Relaxed structures from a DFT study of the reaction Al (adatom) + Si (top layer) → Al (top layer) + Si (adatom) (incorporation of an adatom) on clean Si(001)-2×1, strained by +1.5% in its plane

They can include metastable forms and reference structures, such as a clean host or a free molecule. Learned potentials proposed many of the starting structures, and made any amorphous part.

A slab (AlH32Si112, net moment 1 μB), relaxed in r2SCAN+rVV10 with the first 64 atoms held:
145
Lattice="15.6054 0 0 0 15.6054 0 0 0 25" pbc="T T F"
H 1.951 0.807 6
H 5.852 0.807 6
H 9.753 0.807 6
H 13.655 0.807 6
H 1.951 3.094 6
H 5.852 3.094 6
H 9.753 3.094 6
H 13.655 3.094 6
H 1.951 4.708 6
H 5.852 4.708 6
H 9.753 4.708 6
H 13.655 4.708 6
H 1.951 6.996 6
H 5.852 6.996 6
H 9.753 6.996 6
H 13.655 6.996 6
H 1.951 8.61 6
H 5.852 8.61 6
H 9.753 8.61 6
H 13.655 8.61 6
H 1.951 10.897 6
H 5.852 10.897 6
H 9.753 10.897 6
H 13.655 10.897 6
H 1.951 12.511 6
H 5.852 12.511 6
H 9.753 12.511 6
H 13.655 12.511 6
H 1.951 14.798 6
H 5.852 14.798 6
H 9.753 14.798 6
H 13.655 14.798 6
Si 1.951 1.951 6.955
Si 5.852 1.951 6.955
Si 9.753 1.951 6.955
Si 13.655 1.951 6.955
Si 1.951 5.852 6.955
Si 5.852 5.852 6.955
Si 9.753 5.852 6.955
Si 13.655 5.852 6.955
Si 1.951 9.753 6.955
Si 5.852 9.753 6.955
Si 9.753 9.753 6.955
Si 13.655 9.753 6.955
Si 1.951 13.655 6.955
Si 5.852 13.655 6.955
Si 9.753 13.655 6.955
Si 13.655 13.655 6.955
Si 0 1.951 8.3
Si 3.901 1.951 8.3
Si 7.803 1.951 8.3
Si 11.704 1.951 8.3
Si 0 5.852 8.3
Si 3.901 5.852 8.3
Si 7.803 5.852 8.3
Si 11.704 5.852 8.3
Si 0 9.753 8.3
Si 3.901 9.753 8.3
Si 7.803 9.753 8.3
Si 11.704 9.753 8.3
Si 0 13.655 8.3
Si 3.901 13.655 8.3
Si 7.803 13.655 8.3
Si 11.704 13.655 8.3
Si 3.922 -0.001 9.648
Si 15.547 0.002 9.633
Si 3.961 3.899 9.634
Si 15.588 3.899 9.641
Si 3.918 7.798 9.636
Si 11.726 7.799 9.645
Si 15.551 7.801 9.631
Si 3.947 11.715 9.619
Si 7.791 11.701 9.647
Si 11.75 11.703 9.647
Si 15.589 11.707 9.637
Si 7.745 15.601 9.646
Si 11.713 15.601 9.649
Si 7.792 3.904 9.651
Si 11.749 3.908 9.654
Si 7.762 7.805 9.65
Si 1.918 0.002 10.878
Si 1.983 3.899 10.876
Si 9.773 3.925 10.928
Si 1.923 7.801 10.876
Si 9.746 7.788 10.912
Si 1.98 11.709 10.874
Si 9.777 11.677 10.917
Si 9.719 15.584 10.906
Si 5.852 11.735 11.046
Si 13.634 0.01 11.075
Si 5.873 3.895 11.077
Si 13.682 3.898 11.083
Si 5.826 7.789 11.07
Si 13.645 7.793 11.075
Si 13.682 11.712 11.072
Si 5.83 15.603 11.098
Si 9.746 1.945 12.198
Si 1.951 1.951 12.186
Si 1.952 5.85 12.182
Si 9.813 9.719 12.231
Si 1.96 9.756 12.176
Si 9.708 13.627 12.226
Si 1.952 13.656 12.185
Si 9.76 5.875 12.271
Si 5.784 9.78 12.389
Si 13.703 9.757 12.446
Si 13.656 1.949 12.484
Si 5.851 1.954 12.488
Si 5.84 5.838 12.472
Si 13.667 5.843 12.475
Si 5.851 13.652 12.499
Si 13.68 13.667 12.46
Si 7.847 9.882 13.524
Si 0.117 1.849 13.714
Si 7.915 1.852 13.722
Si 11.589 2.045 13.713
Si 3.784 2.055 13.715
Si 3.783 5.742 13.706
Si 11.627 5.797 13.728
Si 0.122 5.954 13.706
Si 0.136 9.652 13.702
Si 11.684 9.715 13.706
Si 3.785 9.867 13.706
Si 3.781 13.554 13.713
Si 11.617 13.628 13.68
Si 0.122 13.763 13.716
Si 7.852 5.909 13.77
Si 7.905 13.732 13.766
Si 2.902 0.003 14.441
Si 10.668 0.02 14.448
Si 1 3.902 14.438
Si 8.821 3.891 14.42
Si 2.917 7.804 14.426
Si 1.004 11.708 14.436
Si 8.571 11.716 14.814
Si 10.955 11.674 14.796
Si 11.17 7.78 14.905
Al 8.706 7.923 14.918
Si 0.673 0.005 15.133
Si 8.451 0.008 15.128
Si 3.228 3.902 15.131
Si 11.042 3.911 15.079
Si 0.69 7.804 15.115
Si 3.233 11.707 15.131
Si 7.657 9.9 15.987
